Relaxed structures: Im-3m Fe(110) on R-3m CuCrO2(1-102)

6 cells of Fe(110) on 2 of CuCrO2(1-102), with [001] along [11-20]; the film is strained by +4.0% and −1.6% in the plane and −1.4% along its normal. The learned potential PET-MAD placed the film on the substrate, for up to three pairs of terminations. DFT then relaxed up to 6 Å on each side of the interface, with the rest of the substrate held and the rest of the film rigid, and the same atoms of each slab alone.

The interface (Cr16Cu16Fe36O32), relaxed in r2SCAN+rVV10:
100
Lattice="2.9692 0 0 0 11.924 0 0 0 43.2" pbc="T T F"
O 0.002 3.904 6.636
O 0.002 9.866 6.636
Cr 1.486 2.896 7.225
Cu 0.001 5.671 7.206
Cr 1.486 8.858 7.225
Cu 0.001 11.633 7.206
O 2.968 1.534 7.6
O 2.968 7.496 7.6
O 1.485 3.154 9.142
O 1.485 9.116 9.142
Cr 2.968 1.928 9.583
Cu 1.486 4.929 9.635
Cr 2.968 7.89 9.583
Cu 1.486 10.891 9.635
O 1.484 0.74 10.116
O 1.484 6.702 10.116
O 0 2.414 11.527
O 0 8.376 11.527
Cr 1.485 1.199 12.042
Cu 0 4.18 12.042
Cr 1.485 7.161 12.042
Cu 0 10.142 12.042
O 0 5.946 12.556
O 0 11.908 12.556
O 1.485 1.718 13.959
O 1.485 7.68 13.959
Cr 0 0.502 14.473
Cu 1.485 3.484 14.473
Cr 0 6.465 14.473
Cu 1.485 9.445 14.473
O 1.485 5.25 14.988
O 1.485 11.212 14.988
O 0 1.021 16.39
O 0 6.983 16.39
Cu 0 2.787 16.905
Cr 1.485 5.768 16.905
Cu 0 8.749 16.905
Cr 1.485 11.73 16.905
O 0 4.553 17.42
O 0 10.515 17.42
O 1.485 0.324 18.822
O 1.485 6.286 18.822
Cu 1.485 2.09 19.337
Cr 0 5.071 19.337
Cu 1.485 8.052 19.337
Cr 0 11.033 19.337
O 1.489 3.854 19.843
O 1.48 9.816 19.842
O 0.022 5.576 21.255
O 2.948 11.538 21.255
Cu 0.007 1.378 21.791
Cr 1.512 4.354 21.766
Cu 2.963 7.34 21.791
Cr 1.458 10.315 21.766
O 0.034 3.143 22.302
O 2.936 9.104 22.302
O 1.553 4.911 23.641
O 1.417 10.873 23.64
Cu 1.581 0.717 24.201
Cr 0.1 3.736 24.236
Cu 1.389 6.679 24.203
Cr 2.87 9.698 24.236
O 1.588 2.503 24.819
O 1.382 8.466 24.819
Fe 0.754 1.455 26.52
Fe 2.235 7.416 26.517
Fe 0.703 5.429 26.59
Fe 2.284 11.39 26.59
Fe 2.128 3.514 26.667
Fe 0.859 9.477 26.665
Fe 0.752 7.43 28.548
Fe 2.236 1.467 28.55
Fe 0.719 3.456 28.596
Fe 2.211 5.453 28.58
Fe 2.269 9.418 28.595
Fe 0.777 11.415 28.579
Fe 0.749 1.458 30.564
Fe 2.224 3.452 30.579
Fe 0.743 5.438 30.575
Fe 2.24 7.421 30.563
Fe 0.763 9.414 30.579
Fe 2.245 11.4 30.575
Fe 2.236 1.46 32.547
Fe 0.752 3.447 32.547
Fe 2.236 5.434 32.547
Fe 0.752 7.422 32.547
Fe 2.236 9.409 32.547
Fe 0.752 11.396 32.547
Fe 0.752 1.46 34.539
Fe 2.236 3.447 34.539
Fe 0.752 5.434 34.539
Fe 2.236 7.422 34.539
Fe 0.752 9.409 34.539
Fe 2.236 11.396 34.539
Fe 2.236 1.46 36.53
Fe 0.752 3.447 36.53
Fe 2.236 5.434 36.53
Fe 0.752 7.422 36.53
Fe 2.236 9.409 36.53
Fe 0.752 11.396 36.53

The strained slab of Im-3m Fe(110) alone (Fe36), relaxed in r2SCAN+rVV10:
36
Lattice="2.9692 0 0 0 11.924 0 0 0 23.04" pbc="T T F"
Fe 0.753 1.443 6.577
Fe 2.238 3.43 6.577
Fe 0.753 5.418 6.577
Fe 2.238 7.405 6.577
Fe 0.753 9.392 6.577
Fe 2.238 11.38 6.577
Fe 2.238 1.443 8.531
Fe 0.753 3.43 8.531
Fe 2.238 5.418 8.531
Fe 0.753 7.405 8.531
Fe 2.238 9.392 8.531
Fe 0.753 11.38 8.531
Fe 0.753 1.443 10.537
Fe 2.238 3.43 10.537
Fe 0.753 5.418 10.537
Fe 2.238 7.405 10.537
Fe 0.753 9.392 10.537
Fe 2.238 11.38 10.537
Fe 2.238 1.443 12.516
Fe 0.753 3.43 12.516
Fe 2.238 5.418 12.516
Fe 0.753 7.405 12.516
Fe 2.238 9.392 12.516
Fe 0.753 11.38 12.516
Fe 0.753 1.443 14.507
Fe 2.238 3.43 14.507
Fe 0.753 5.418 14.507
Fe 2.238 7.405 14.507
Fe 0.753 9.392 14.507
Fe 2.238 11.38 14.507
Fe 2.238 1.443 16.499
Fe 0.753 3.43 16.499
Fe 2.238 5.418 16.499
Fe 0.753 7.405 16.499
Fe 2.238 9.392 16.499
Fe 0.753 11.38 16.499
